Relaxed structures from a DFT study of interstitial O in amorphous In-Ga oxide (In:Ga = 1:1)

They can include metastable forms and reference structures, such as a clean host or a free molecule. Learned potentials proposed many of the starting structures, and made any amorphous part.

A periodic cell (Ga36In36O109), relaxed in r2SCAN:
181
Lattice="13.1988 0 0 0 13.1988 0 0 0 13.1988" pbc="T T T"
O 6.333 3.516 0.088
Ga 7.48 12.259 0.113
In 12.384 9.625 0.177
In 4.857 10.068 0.244
In 6.996 7.568 0.268
Ga 10.543 12.852 0.329
O 0.692 3.811 0.449
Ga 6.048 1.68 0.506
Ga 5.081 4.781 0.524
O 2.358 6.175 0.64
O 9.014 6.952 0.622
O 3.015 9.039 0.685
O 11.868 11.666 0.81
O 11.137 3.217 0.925
In 9.032 2.601 1.029
O 1.554 11.848 1.034
In 12.34 4.928 1.208
O 13.037 1.107 1.302
O 6.56 9.269 1.375
O 5.8 6.172 1.533
O 9.852 0.774 1.614
O 4.829 0.979 1.736
O 4.043 11.175 1.725
Ga 0.011 12.532 1.72
O 3.893 4.05 1.817
O 0.54 9.372 1.802
O 11.973 6.823 1.869
Ga 10.2 7.49 1.902
O 10.739 9.248 1.865
Ga 2.32 10.286 1.905
O 7.124 12.232 1.913
O 7.319 2.008 2.129
Ga 11.921 2.217 2.27
O 9.173 4.299 2.349
Ga 3.978 2.344 2.584
In 2.859 5.905 2.629
Ga 13.135 7.975 2.864
In 5.258 12.278 2.92
O 12.88 3.694 3.021
O 7.882 4.584 3.106
Ga 6.929 9.318 3.131
In 8.37 0.269 3.198
O 2.358 1.813 3.285
Ga 5.866 6.31 3.415
O 1.097 6.717 3.497
O 12.97 12.292 3.5
O 9.823 6.955 3.626
O 4.208 7.139 3.62
Ga 6.871 3.029 3.679
In 10.644 10.254 3.67
O 11.325 1.58 3.823
Ga 1.243 3.214 3.808
O 2.411 10.143 3.762
O 9.959 12.225 3.781
O 7.038 7.624 3.862
O 5.108 2.535 4.053
Ga 9.411 5.235 4.081
O 8.547 9.766 4.137
O 5.659 10.223 4.094
O 2.487 4.514 4.212
O 12.473 8.994 4.275
Ga 11.491 13.015 4.465
O 8.06 1.94 4.631
O 6.022 4.883 4.623
O 6.965 12.568 4.639
O 4.221 12.935 4.61
In 3.995 8.989 4.736
In 0.664 10.791 4.711
O 10.508 4.245 5.104
In 2.482 0.788 5.178
In 8.7 7.852 5.243
O 0.788 2.31 5.408
In 11.902 2.678 5.544
In 4.241 3.816 5.498
In 1.382 6.232 5.543
O 11.657 11.053 5.486
In 7.543 10.826 5.728
O 8.489 5.836 5.753
O 2.526 8.014 5.821
Ga 5.571 13.03 5.831
O 1.37 12.455 5.888
O 11.536 0.542 6.142
O 13.192 4.686 6.294
Ga 7.732 1.882 6.443
Ga 6.848 5.256 6.515
O 10.256 8.341 6.527
In 12.159 9.045 6.492
O 3.22 2.201 6.585
O 5.969 1.38 6.705
O 2.872 5.075 6.691
O 5.482 6.767 6.668
O 4.927 9.548 6.679
O 0.818 10.098 6.743
Ga 9.697 4.362 6.779
O 8.033 3.61 6.905
O 7.634 8.907 6.854
O 0.202 7.391 7.058
In 1.525 3.385 7.244
O 5.436 4.219 7.175
O 9.078 11.318 7.196
O 6.308 11.816 7.185
In 11.068 12.102 7.298
O 10.987 3.062 7.389
O 3.765 12.596 7.367
Ga 6.002 8.296 7.519
Ga 1.917 8.71 7.452
Ga 1.865 11.704 7.485
O 8.752 0.9 7.608
Ga 4.055 6.082 7.691
Ga 4.681 10.986 7.857
In 12.344 5.761 7.957
O 10.268 5.529 8.092
In 4.489 1.229 8.249
In 9.391 9.357 8.193
O 2.92 10.279 8.176
O 11.493 10.207 8.277
Ga 10.225 1.766 8.394
O 7.249 5.603 8.442
O 2.947 7.416 8.402
In 7.84 12.428 8.681
O 0.97 4.818 8.811
O 11.296 0.335 8.899
O 1.075 2.138 8.977
Ga 5.848 4.241 9.014
O 0.936 12.149 9.041
Ga 8.831 6.141 9.123
O 4.409 2.999 9.24
O 5.897 8.196 9.347
O 4.559 5.56 9.419
O 1.101 9.01 9.412
O 6.272 0.409 9.635
O 9.36 7.817 9.606
In 1.493 6.851 9.744
O 8.258 10.516 9.697
O 4.985 10.829 9.735
Ga 1.493 0.549 9.849
O 12.512 6.791 9.834
O 9.587 2.555 9.916
In 12.841 10.469 9.912
O 3.342 0.576 9.983
Ga 0.79 3.622 10.2
In 2.91 9.819 10.283
O 6.754 3.453 10.447
O 8.896 13.081 10.425
Ga 10.735 13.177 10.613
In 6.601 9.658 10.677
In 7.799 1.624 10.792
In 4.92 6.945 10.847
O 11.207 11.414 10.828
O 8.966 5.459 10.887
O 12.394 3.16 11.008
In 4.863 12.646 11.025
In 3.96 2.662 11.184
O 2.914 7.809 11.208
In 10.485 3.901 11.265
O 1.101 5.478 11.363
O 1.914 2.943 11.54
In 9.548 10.334 11.471
O 0.959 0.278 11.639
Ga 12.707 6.511 11.637
Ga 7.407 4.467 11.848
In 9.681 7.272 11.796
O 0.562 10.47 11.832
O 3.263 11.281 11.783
O 8.122 8.805 11.959
O 11.009 8.872 11.977
O 6.412 6.003 12.096
O 5.417 8.56 12.116
O 11.179 0.81 12.197
O 4.908 1.206 12.23
O 3.917 4.587 12.251
O 6.199 11.38 12.262
O 8.801 3.315 12.35
O 11.313 5.631 12.409
Ga 1.59 11.885 12.378
In 13.162 1.966 12.582
Ga 2.084 4.609 12.726
O 0.288 7.813 12.656
O 7.51 0.869 12.827
Ga 2.101 7.787 12.952
O 9.19 11.675 13.027

A periodic cell (Ga36In36O109), relaxed in HSE06:
181
Lattice="13.1988 0 0 0 13.1988 0 0 0 13.1988" pbc="T T T"
O 6.294 3.506 0.085
Ga 7.445 12.257 0.093
In 12.379 9.622 0.177
In 7.006 7.55 0.282
In 4.883 10.032 0.273
Ga 10.511 12.839 0.326
O 0.662 3.806 0.411
Ga 6.013 1.673 0.484
Ga 5.062 4.773 0.561
O 9.02 6.948 0.628
O 2.336 6.178 0.651
O 3.017 9.038 0.67
O 11.826 11.653 0.82
O 11.128 3.225 0.993
O 1.512 11.836 0.994
In 9.054 2.6 1.079
In 12.338 4.928 1.191
O 13.042 1.102 1.273
O 6.573 9.242 1.386
O 9.787 0.732 1.604
O 5.817 6.155 1.554
O 4.004 11.216 1.639
O 4.81 1.014 1.736
Ga 13.181 12.524 1.695
O 3.862 4.066 1.841
O 0.528 9.355 1.784
O 11.966 6.803 1.884
Ga 10.197 7.478 1.917
O 10.731 9.232 1.892
Ga 2.306 10.295 1.865
O 7.069 12.225 1.893
O 7.319 1.981 2.106
Ga 12.008 2.244 2.283
O 9.109 4.283 2.419
Ga 3.972 2.361 2.61
In 2.837 5.914 2.639
Ga 13.129 7.971 2.861
In 5.204 12.257 2.897
O 12.943 3.713 3.008
In 8.326 0.208 3.183
O 7.861 4.538 3.175
Ga 6.89 9.335 3.158
O 2.366 1.846 3.347
Ga 5.844 6.329 3.441
O 1.096 6.735 3.516
O 12.945 12.275 3.474
O 9.79 6.945 3.631
O 4.185 7.161 3.591
Ga 6.892 2.952 3.661
O 2.385 10.159 3.723
In 10.632 10.249 3.669
O 11.379 1.569 3.807
O 9.937 12.208 3.795
Ga 1.258 3.241 3.878
O 7.008 7.651 3.895
O 5.123 2.606 4.048
O 5.533 10.225 3.978
Ga 9.412 5.23 4.12
O 2.494 4.55 4.249
O 8.524 9.775 4.153
O 12.469 9.002 4.263
Ga 11.477 13.001 4.447
O 8.068 1.865 4.612
O 4.246 13.008 4.551
O 5.984 4.96 4.689
In 3.961 9.004 4.708
In 0.652 10.796 4.67
O 6.949 12.506 4.665
O 10.532 4.235 5.116
In 2.531 0.801 5.214
In 8.678 7.857 5.251
O 0.772 2.333 5.457
In 4.264 3.858 5.519
O 11.658 11.051 5.474
In 11.884 2.625 5.566
In 1.403 6.246 5.554
O 8.507 5.848 5.773
O 2.526 8.031 5.819
In 7.683 10.884 5.777
O 1.416 12.447 5.865
Ga 5.531 12.974 5.873
O 11.54 0.513 6.126
O 0.029 4.739 6.319
Ga 7.745 1.86 6.427
Ga 6.856 5.253 6.519
O 10.244 8.367 6.513
In 12.146 9.041 6.462
O 3.229 2.241 6.589
O 6.001 1.354 6.687
O 2.894 5.102 6.72
O 5.512 6.776 6.73
O 4.922 9.554 6.659
O 0.8 10.088 6.701
O 8.054 3.599 6.839
Ga 9.717 4.352 6.789
O 7.656 8.936 6.864
O 0.211 7.429 7.058
O 5.457 4.212 7.204
O 9.151 11.323 7.25
O 6.404 11.758 7.227
O 3.982 12.653 7.221
In 1.536 3.419 7.253
In 11.116 12.098 7.314
O 10.97 3.026 7.39
Ga 1.91 8.711 7.446
Ga 6.015 8.336 7.513
Ga 1.719 11.634 7.458
O 8.743 0.899 7.627
Ga 4.079 6.099 7.72
Ga 4.702 11.004 7.823
In 12.377 5.797 7.965
O 10.31 5.516 8.096
O 2.91 10.359 8.118
In 4.548 1.252 8.24
In 9.413 9.35 8.211
O 11.53 10.191 8.262
Ga 10.203 1.758 8.425
O 2.956 7.439 8.409
O 7.297 5.562 8.451
In 7.852 12.421 8.704
O 0.974 4.831 8.83
O 11.286 0.332 8.906
O 1.069 2.155 8.965
Ga 5.877 4.249 9.033
O 0.859 12.17 8.997
Ga 8.868 6.123 9.129
O 4.454 2.987 9.277
O 5.909 8.213 9.347
O 4.583 5.568 9.442
O 1.147 9.05 9.401
O 9.39 7.803 9.601
O 6.273 0.395 9.655
O 8.264 10.503 9.716
O 4.963 10.808 9.712
Ga 1.493 0.553 9.803
O 12.56 6.831 9.831
In 1.522 6.868 9.759
O 3.336 0.519 9.876
O 9.578 2.554 9.947
In 12.834 10.45 9.917
Ga 0.779 3.62 10.197
In 2.97 9.817 10.227
O 8.896 13.093 10.419
O 6.784 3.453 10.464
Ga 10.729 13.146 10.614
In 6.6 9.665 10.682
In 7.782 1.611 10.787
In 4.958 6.96 10.847
O 11.165 11.375 10.785
O 8.992 5.454 10.897
O 12.386 3.162 11.018
In 4.827 12.643 11.005
In 3.957 2.69 11.2
O 2.94 7.819 11.199
In 10.476 3.891 11.29
O 1.113 5.497 11.364
O 1.914 2.95 11.524
In 9.538 10.307 11.491
O 0.967 0.286 11.595
Ga 12.718 6.519 11.63
O 3.21 11.29 11.707
In 9.674 7.26 11.807
O 0.483 10.498 11.837
Ga 7.405 4.452 11.882
O 8.117 8.781 11.953
O 10.987 8.856 12.016
O 6.429 6.003 12.103
O 5.432 8.557 12.121
O 11.188 0.769 12.195
O 4.843 1.191 12.217
O 6.163 11.365 12.249
O 3.904 4.576 12.286
Ga 1.565 11.882 12.339
O 8.812 3.342 12.415
O 11.335 5.628 12.4
In 13.174 1.946 12.555
O 0.301 7.827 12.635
Ga 2.07 4.615 12.73
O 7.449 0.854 12.79
Ga 2.11 7.783 12.94
O 9.153 11.674 13.005

A periodic cell (Ga36In36O109, charge -1, net moment 1 μB), relaxed in r2SCAN:
181
Lattice="13.1988 0 0 0 13.1988 0 0 0 13.1988" pbc="T T T"
Ga 7.469 12.255 0.109
O 11.798 3.209 0.198
O 6.414 3.481 0.205
In 12.367 9.689 0.2
In 7.014 7.534 0.285
In 4.896 10.061 0.273
Ga 10.506 13.002 0.355
Ga 6.028 1.647 0.526
Ga 5.137 4.766 0.54
O 2.9 6.35 0.471
O 9.032 6.929 0.624
O 2.997 9.179 0.629
O 11.815 11.749 0.803
O 1.552 11.896 0.986
O 12.99 1.129 1.21
O 1.158 4.769 1.162
In 12.216 5.031 1.186
In 8.72 3.101 1.349
O 6.586 9.252 1.379
O 9.985 1.206 1.506
O 5.912 6.13 1.556
O 4.07 11.218 1.717
Ga 0.006 12.597 1.674
O 4.808 0.96 1.764
O 11.972 6.976 1.83
O 0.521 9.477 1.821
O 3.983 4.052 1.881
Ga 10.185 7.559 1.909
O 10.637 9.336 1.872
Ga 2.322 10.373 1.893
O 7.148 12.23 1.913
Ga 11.647 2.295 1.961
O 7.244 1.92 2.236
O 10.489 4.09 2.167
In 2.733 5.821 2.536
Ga 4.027 2.346 2.638
O 13.053 3.607 2.708
Ga 13.146 8.04 2.853
In 5.282 12.289 2.934
O 8.002 4.371 2.975
Ga 6.951 9.282 3.134
In 8.343 0.344 3.209
O 2.406 1.775 3.322
Ga 5.841 6.263 3.429
O 1.093 6.778 3.488
O 9.775 6.804 3.546
O 13 12.313 3.458
O 10.03 12.377 3.549
Ga 9.643 4.952 3.612
O 4.158 7.063 3.575
O 11.551 1.72 3.715
O 2.429 10.166 3.742
In 10.584 10.348 3.662
Ga 1.236 3.138 3.782
Ga 6.872 3.134 3.804
O 6.995 7.604 3.897
O 5.117 2.512 4.136
O 8.543 9.739 4.149
O 5.668 10.2 4.077
O 2.424 4.497 4.218
O 12.465 9.039 4.26
Ga 11.543 13.15 4.326
O 7.004 12.544 4.625
O 8.055 1.965 4.716
O 6.002 4.865 4.684
In 3.99 8.935 4.682
In 0.647 10.8 4.658
O 4.26 12.921 4.656
O 10.491 4.293 5.076
In 2.518 0.784 5.215
In 8.732 7.719 5.189
O 0.76 2.331 5.419
O 11.579 11.09 5.43
In 4.218 3.847 5.514
In 1.376 6.226 5.512
In 11.849 2.706 5.568
In 7.401 10.716 5.732
O 2.512 8.018 5.787
O 1.347 12.465 5.844
Ga 5.663 13.119 5.791
O 11.445 0.582 6.034
O 8.412 5.875 5.983
O 13.166 4.703 6.329
In 12.127 9.072 6.446
Ga 7.75 1.927 6.527
O 10.245 8.328 6.483
O 3.211 2.22 6.613
O 4.987 9.581 6.628
Ga 9.62 4.491 6.7
O 2.842 5.086 6.693
Ga 6.806 5.272 6.655
O 5.444 6.764 6.717
O 0.789 10.107 6.693
O 5.971 1.424 6.75
O 7.63 8.857 6.856
O 8.004 3.637 7.027
O 0.19 7.411 7.038
O 8.999 11.303 7.157
O 6.262 11.869 7.161
In 10.958 12.15 7.205
In 1.505 3.411 7.25
O 5.357 4.248 7.273
O 10.879 3.098 7.372
Ga 1.87 8.695 7.408
Ga 1.839 11.692 7.432
O 3.67 12.627 7.423
Ga 5.988 8.299 7.524
O 8.734 0.917 7.689
Ga 4.038 6.047 7.73
Ga 4.651 11.023 7.801
In 12.334 5.788 7.988
O 10.273 5.549 8.101
O 2.916 10.259 8.081
In 9.376 9.328 8.165
O 11.459 10.237 8.208
In 4.466 1.246 8.267
O 2.937 7.428 8.366
Ga 10.181 1.859 8.479
O 7.17 5.598 8.612
In 7.807 12.398 8.664
O 11.241 0.351 8.836
O 0.999 4.854 8.847
O 1.219 2.192 9.037
O 0.904 12.141 8.976
Ga 5.789 4.225 9.132
Ga 8.833 6.093 9.155
O 4.386 2.964 9.357
O 5.858 8.21 9.354
O 1.107 9.04 9.379
O 4.464 5.546 9.492
O 6.233 0.385 9.631
O 9.354 7.796 9.609
In 1.528 6.858 9.74
O 8.25 10.483 9.685
O 4.976 10.826 9.687
Ga 1.486 0.512 9.776
O 12.573 6.852 9.854
In 12.815 10.458 9.857
O 3.321 0.579 10.029
O 9.575 2.508 10.082
In 2.956 9.824 10.184
Ga 0.807 3.675 10.259
O 8.828 13.006 10.428
O 6.776 3.42 10.511
Ga 10.664 13.115 10.525
O 12.362 3.08 10.727
In 6.606 9.65 10.679
O 11.157 11.366 10.738
In 7.757 1.568 10.807
O 9.008 5.428 10.917
In 4.952 6.949 10.856
In 4.857 12.618 11.024
O 2.946 7.858 11.14
In 3.785 2.523 11.254
O 1.116 5.483 11.43
O 0.952 0.222 11.546
In 10.591 3.8 11.504
In 9.538 10.346 11.514
Ga 12.748 6.612 11.661
O 3.237 11.269 11.711
O 1.742 2.993 11.816
Ga 7.493 4.483 11.828
In 9.702 7.265 11.788
O 0.482 10.484 11.815
O 8.133 8.808 11.976
O 11.018 8.88 12.018
O 11.139 0.744 12.077
O 6.397 5.955 12.121
O 5.439 8.543 12.138
O 4.862 1.143 12.275
O 3.969 4.404 12.282
O 6.203 11.348 12.252
Ga 1.579 11.849 12.332
In 13.021 1.8 12.395
O 11.337 5.745 12.391
O 8.855 3.454 12.571
O 0.375 7.84 12.721
O 7.454 0.843 12.808
Ga 2.198 4.722 12.785
Ga 2.195 7.869 12.899
O 9.206 11.749 13.059

A periodic cell (Ga36In36O109, charge -1, net moment 1 μB), relaxed in HSE06:
181
Lattice="13.1988 0 0 0 13.1988 0 0 0 13.1988" pbc="T T T"
Ga 7.453 12.266 0.101
O 11.799 3.2 0.195
O 6.393 3.472 0.201
In 12.385 9.691 0.181
In 7.022 7.52 0.291
In 4.927 10.037 0.301
Ga 10.507 12.995 0.343
Ga 6.01 1.649 0.514
O 2.873 6.345 0.488
Ga 5.127 4.755 0.558
O 9.037 6.949 0.63
O 3.011 9.187 0.603
O 11.803 11.734 0.796
O 1.536 11.883 0.962
O 12.995 1.108 1.182
O 1.131 4.761 1.166
In 12.193 5.024 1.181
In 8.756 3.065 1.371
O 6.591 9.222 1.397
O 10.013 1.204 1.487
O 5.919 6.116 1.563
O 4.067 11.224 1.692
Ga 13.193 12.58 1.661
O 4.806 0.985 1.773
O 11.973 6.961 1.843
O 0.526 9.456 1.793
O 3.96 4.059 1.888
Ga 10.191 7.554 1.924
O 10.637 9.324 1.914
Ga 2.321 10.369 1.865
O 7.113 12.239 1.903
Ga 11.679 2.281 1.952
O 7.263 1.905 2.236
O 10.511 4.076 2.18
In 2.734 5.832 2.548
Ga 4.018 2.361 2.652
O 13.1 3.601 2.658
Ga 13.148 8.042 2.851
In 5.252 12.291 2.922
O 8.034 4.33 2.992
In 8.3 0.315 3.227
Ga 6.935 9.271 3.158
O 2.407 1.796 3.358
Ga 5.842 6.266 3.438
O 12.972 12.281 3.439
O 1.106 6.793 3.496
O 9.999 12.376 3.54
Ga 9.665 4.936 3.619
O 9.772 6.786 3.554
O 4.163 7.071 3.573
O 11.584 1.699 3.701
O 2.424 10.165 3.714
In 10.563 10.353 3.667
Ga 6.882 3.118 3.804
Ga 1.233 3.162 3.805
O 7.005 7.595 3.908
O 5.116 2.547 4.134
O 5.63 10.182 4.062
O 2.428 4.514 4.227
O 8.527 9.737 4.163
O 12.496 9.056 4.257
Ga 11.523 13.134 4.3
In 0.66 10.804 4.642
O 6.991 12.504 4.636
O 4.269 12.943 4.643
O 8.023 1.924 4.727
O 6.012 4.876 4.691
In 3.974 8.94 4.673
O 10.505 4.27 5.083
In 2.537 0.803 5.225
In 8.739 7.711 5.195
O 0.73 2.377 5.439
O 11.547 11.081 5.416
In 4.232 3.866 5.527
In 1.388 6.25 5.52
In 11.818 2.65 5.567
O 2.515 8.033 5.793
In 7.431 10.715 5.753
O 1.376 12.472 5.814
Ga 5.655 13.085 5.805
O 11.425 0.551 6.012
O 8.433 5.884 6.015
O 0.001 4.774 6.35
In 12.125 9.094 6.425
Ga 7.729 1.922 6.537
O 10.243 8.358 6.473
O 3.199 2.241 6.612
O 4.98 9.574 6.638
Ga 9.638 4.484 6.705
O 2.864 5.097 6.695
Ga 6.824 5.269 6.668
O 0.793 10.131 6.673
O 5.959 1.395 6.756
O 5.462 6.756 6.751
O 7.636 8.865 6.862
O 8.016 3.633 6.998
O 0.188 7.46 7.041
In 1.498 3.447 7.246
O 8.999 11.306 7.18
O 6.271 11.847 7.169
In 10.949 12.141 7.196
O 5.379 4.236 7.279
O 10.863 3.063 7.364
Ga 1.856 8.708 7.41
Ga 1.841 11.701 7.413
O 3.691 12.63 7.407
Ga 5.995 8.306 7.527
O 8.699 0.924 7.715
Ga 4.042 6.059 7.745
Ga 4.651 11.016 7.805
In 12.359 5.834 7.993
O 10.309 5.533 8.106
O 2.908 10.274 8.077
In 9.385 9.328 8.172
O 11.47 10.246 8.187
In 4.462 1.257 8.265
O 2.922 7.428 8.366
Ga 10.157 1.851 8.494
O 7.204 5.579 8.619
In 7.799 12.388 8.676
O 11.209 0.336 8.826
O 1.007 4.869 8.861
O 0.897 12.171 8.943
O 1.21 2.212 9.023
Ga 5.808 4.23 9.138
Ga 8.864 6.087 9.156
O 4.424 2.955 9.378
O 5.875 8.218 9.359
O 1.114 9.063 9.383
O 4.49 5.556 9.497
O 6.224 0.367 9.641
O 9.38 7.792 9.6
O 8.247 10.477 9.696
O 4.969 10.817 9.69
Ga 1.485 0.532 9.756
In 1.54 6.872 9.756
In 12.821 10.485 9.83
O 12.6 6.865 9.86
O 3.318 0.592 10.004
O 9.571 2.499 10.106
In 2.959 9.826 10.173
Ga 0.802 3.679 10.254
O 8.816 13.011 10.42
O 6.803 3.423 10.516
Ga 10.647 13.087 10.515
O 12.358 3.101 10.742
In 6.605 9.655 10.685
O 11.124 11.333 10.697
In 7.737 1.556 10.789
O 9.027 5.434 10.921
In 4.979 6.962 10.851
In 4.834 12.617 11.019
O 2.967 7.865 11.133
In 3.78 2.529 11.257
O 1.127 5.497 11.438
O 0.952 0.245 11.524
In 10.583 3.802 11.513
In 9.533 10.331 11.531
Ga 12.76 6.612 11.665
O 3.196 11.293 11.657
O 1.742 3.004 11.801
Ga 7.496 4.482 11.845
In 9.7 7.263 11.798
O 0.438 10.524 11.794
O 8.132 8.798 11.968
O 11.154 0.706 12.057
O 6.409 5.961 12.119
O 5.455 8.543 12.144
O 10.994 8.876 12.064
O 4.83 1.134 12.272
O 3.961 4.393 12.304
O 6.181 11.347 12.26
Ga 1.559 11.865 12.307
In 13.006 1.798 12.379
O 11.351 5.747 12.392
O 8.869 3.514 12.621
O 0.394 7.862 12.687
O 7.429 0.847 12.789
Ga 2.194 4.723 12.79
Ga 2.211 7.863 12.892
O 9.188 11.76 13.043

A periodic cell (Ga36In36O109, charge -2), relaxed in r2SCAN:
181
Lattice="13.1988 0 0 0 13.1988 0 0 0 13.1988" pbc="T T T"
Ga 7.472 12.267 0.105
O 6.439 3.49 0.201
In 12.384 9.684 0.194
O 11.818 3.218 0.261
In 7.036 7.546 0.269
In 4.909 10.07 0.281
O 3.048 6.399 0.425
Ga 10.504 13.003 0.357
Ga 6.018 1.655 0.521
Ga 5.167 4.801 0.522
O 9.043 6.923 0.592
O 2.984 9.238 0.588
O 11.815 11.749 0.807
O 1.544 11.919 1.002
O 1.267 4.646 1.166
O 12.958 1.151 1.292
In 8.665 3.121 1.322
In 12.39 4.933 1.36
O 6.6 9.258 1.379
O 9.918 1.18 1.491
O 5.965 6.147 1.549
O 4.081 11.23 1.725
Ga 13.186 12.605 1.7
O 4.793 0.976 1.76
O 12.001 6.914 1.836
O 0.525 9.482 1.823
O 4.077 4.085 1.916
Ga 10.218 7.499 1.877
O 10.682 9.279 1.854
Ga 2.326 10.391 1.891
O 7.151 12.247 1.905
Ga 11.581 2.299 2.06
O 10.414 4.077 2.135
O 7.223 1.92 2.237
In 2.72 5.798 2.468
Ga 4.022 2.371 2.635
Ga 13.148 8.033 2.837
In 5.293 12.316 2.935
O 12.802 3.595 3.03
O 7.947 4.384 2.977
Ga 6.937 9.266 3.14
In 8.383 0.362 3.187
O 2.383 1.811 3.287
Ga 5.831 6.246 3.417
O 1.1 6.772 3.461
O 9.749 6.795 3.52
O 12.984 12.303 3.479
Ga 9.609 4.94 3.584
O 4.147 7.049 3.553
O 9.989 12.29 3.568
O 11.269 1.603 3.746
Ga 1.196 3.174 3.737
O 2.432 10.161 3.736
In 10.59 10.287 3.65
Ga 6.85 3.122 3.805
O 6.965 7.597 3.92
O 5.098 2.502 4.15
O 8.541 9.713 4.139
O 5.666 10.199 4.08
O 2.415 4.502 4.202
O 12.467 9.021 4.256
Ga 11.49 13.066 4.375
O 6.994 12.557 4.613
O 4.244 12.937 4.65
O 8.04 1.962 4.713
O 5.983 4.866 4.699
In 3.993 8.914 4.671
In 0.655 10.792 4.66
O 10.461 4.314 5.054
In 2.487 0.814 5.182
In 8.722 7.709 5.178
O 0.755 2.322 5.404
In 11.836 2.713 5.446
O 11.571 11.067 5.429
In 4.195 3.854 5.508
In 1.378 6.216 5.487
In 7.43 10.737 5.714
O 2.497 8.019 5.773
O 1.377 12.453 5.835
Ga 5.647 13.114 5.791
O 8.406 5.888 6.014
O 11.514 0.542 6.069
O 13.167 4.72 6.317
In 12.127 9.064 6.447
Ga 7.749 1.923 6.524
O 10.239 8.334 6.465
O 3.199 2.217 6.611
O 4.965 9.569 6.63
Ga 9.621 4.482 6.689
O 2.831 5.082 6.691
Ga 6.794 5.267 6.651
O 5.436 6.763 6.722
O 0.786 10.11 6.695
O 5.973 1.412 6.759
O 7.624 8.872 6.847
O 7.997 3.636 7.018
O 0.189 7.415 7.042
In 1.47 3.397 7.231
O 9.012 11.311 7.158
O 6.271 11.857 7.153
In 10.984 12.139 7.234
O 10.887 3.078 7.299
O 5.342 4.247 7.277
Ga 1.866 8.693 7.402
Ga 1.852 11.701 7.434
O 3.687 12.62 7.428
Ga 5.986 8.3 7.518
O 8.746 0.924 7.688
Ga 4.03 6.038 7.73
Ga 4.658 11.014 7.801
In 12.344 5.784 7.995
O 10.281 5.522 8.105
O 2.914 10.259 8.084
In 9.368 9.328 8.153
O 11.458 10.224 8.216
In 4.452 1.255 8.26
O 2.926 7.421 8.356
Ga 10.212 1.871 8.455
O 7.165 5.595 8.612
In 7.815 12.412 8.663
O 11.261 0.365 8.848
O 0.995 4.84 8.845
O 1.206 2.183 9.03
O 0.912 12.141 8.983
Ga 5.783 4.227 9.133
Ga 8.834 6.085 9.144
O 4.387 2.963 9.363
O 5.871 8.211 9.352
O 1.1 9.045 9.379
O 4.46 5.551 9.497
O 6.248 0.392 9.633
O 9.364 7.79 9.586
In 1.527 6.864 9.743
O 8.255 10.493 9.679
O 4.98 10.828 9.688
Ga 1.475 0.517 9.792
O 12.583 6.834 9.876
In 12.813 10.456 9.869
O 3.316 0.58 10.023
O 9.619 2.521 10.067
In 2.94 9.849 10.189
Ga 0.821 3.665 10.263
O 8.848 13.018 10.43
O 6.786 3.421 10.497
Ga 10.684 13.151 10.538
In 6.612 9.656 10.675
O 11.166 11.392 10.735
In 7.797 1.591 10.807
O 12.381 3.084 10.769
O 9.001 5.438 10.912
In 4.947 6.961 10.859
In 4.867 12.628 11.016
O 2.959 7.887 11.119
In 3.775 2.52 11.258
O 1.161 5.49 11.426
In 10.623 3.818 11.547
In 9.547 10.36 11.501
O 0.945 0.236 11.569
Ga 12.777 6.57 11.694
O 3.235 11.3 11.704
O 1.75 2.985 11.803
Ga 7.506 4.494 11.803
In 9.743 7.265 11.768
O 0.495 10.494 11.819
O 8.152 8.809 11.957
O 11.036 8.904 11.993
O 11.161 0.759 12.1
O 6.389 5.952 12.119
O 5.455 8.553 12.14
O 6.207 11.352 12.25
O 4.85 1.139 12.279
O 3.987 4.375 12.293
Ga 1.581 11.865 12.347
O 11.333 5.749 12.386
In 13.047 1.831 12.464
O 8.851 3.418 12.529
O 0.408 7.832 12.724
O 7.441 0.849 12.795
Ga 2.232 4.762 12.813
Ga 2.237 7.868 12.895
O 9.206 11.748 13.051
